Relaxed structures: Pnnm RuSb2(110) on P-4m2 InGaP2(112) [zincblende (110)]

3 cells of RuSb2(110) on 2 of InGaP2(112), with [1-11] along [20-1]; the film is strained by +3.0% and +2.0% in the plane and −0.9% along its normal. The learned potential PET-MAD placed the film on the substrate, for up to three pairs of terminations. DFT then relaxed up to 6 Å on each side of the interface, with the rest of the substrate held and the rest of the film rigid, and the same atoms of each slab alone.

The strained slab of Pnnm RuSb2(110) alone (30 Ru and 60 Sb atoms), relaxed in r2SCAN+rVV10:
90
Lattice="5.6352 8.0219 0 -5.6352 8.0219 0 0 0 35.84" pbc="T T F"
Sb 2.665 4.884 7.244
Sb -0.786 6.348 7.782
Sb -2.684 9.313 7.779
Sb 3.389 7.492 8.648
Sb 1.494 10.102 8.581
Sb -0.165 12.97 8.794
Ru -0.593 8.619 9.236
Ru 1.34 5.966 9.316
Ru -2.331 11.378 9.341
Ru 2.397 12.392 9.329
Ru 4.014 9.934 9.411
Ru 0.184 15.549 9.39
Sb -2.845 7.01 10.026
Sb 1.039 1.887 10.068
Sb -0.75 4.354 10.089
Sb 2.734 4.974 11.34
Sb 0.821 7.628 11.296
Sb -0.987 10.285 11.312
Sb 3.199 9.306 11.731
Sb 1.397 11.974 11.688
Sb -0.531 14.701 11.71
Sb 1.154 1.826 12.956
Sb -0.724 4.5 12.956
Sb -2.603 7.174 12.956
Ru 1.857 4.325 13.72
Ru -0.021 7 13.72
Ru 4.675 8.335 13.72
Ru -1.899 9.673 13.72
Ru 2.796 11.008 13.72
Ru 0.918 13.682 13.72
Sb 2.561 6.818 14.479
Sb 0.682 9.492 14.479
Sb -1.196 12.166 14.479
Sb 4.211 10.019 15.742
Sb 2.332 12.693 15.742
Sb 0.454 15.367 15.742
Sb 0.948 3.665 16.11
Sb -0.931 6.339 16.11
Sb -2.809 9.013 16.11
Sb 2.596 6.864 17.37
Sb 0.718 9.538 17.37
Sb -1.16 12.212 17.37
Ru 0.482 5.35 18.135
Ru -1.396 8.024 18.135
Ru 3.3 9.363 18.134
Ru -3.275 10.698 18.135
Ru 1.422 12.037 18.134
Ru -0.457 14.711 18.134
Sb 0.246 1.16 18.894
Sb -1.632 3.834 18.894
Sb -3.51 6.508 18.894
Sb 1.896 4.361 20.157
Sb 0.018 7.035 20.157
Sb -1.86 9.709 20.157
Sb 2.39 8.703 20.524
Sb 0.512 11.377 20.524
Sb -1.367 14.05 20.524
Sb 0.282 1.206 21.784
Sb -1.596 3.88 21.784
Sb -3.474 6.554 21.784
Ru 0.986 3.705 22.548
Ru -0.893 6.379 22.548
Ru 3.803 7.714 22.549
Ru -2.771 9.053 22.548
Ru 1.925 10.388 22.549
Ru 0.046 13.062 22.549
Sb 1.689 6.197 23.308
Sb -0.189 8.871 23.308
Sb -2.068 11.545 23.308
Sb 3.382 9.412 24.558
Sb 1.504 12.086 24.558
Sb -0.375 14.76 24.558
Sb 0.1 3.066 24.951
Sb -1.778 5.739 24.951
Sb -3.657 8.413 24.951
Sb 1.745 6.231 26.198
Sb -0.134 8.906 26.198
Sb -2.012 11.579 26.198
Ru 2.522 8.805 26.929
Ru 0.643 11.479 26.929
Ru -1.235 14.153 26.929
Ru -0.403 4.704 27.022
Ru -2.282 7.378 27.022
Ru -4.16 10.052 27.022
Sb 5.038 8.574 27.646
Sb 3.16 11.248 27.646
Sb 1.281 13.922 27.646
Sb 1.556 4.082 28.712
Sb -0.322 6.756 28.712
Sb -2.2 9.43 28.712
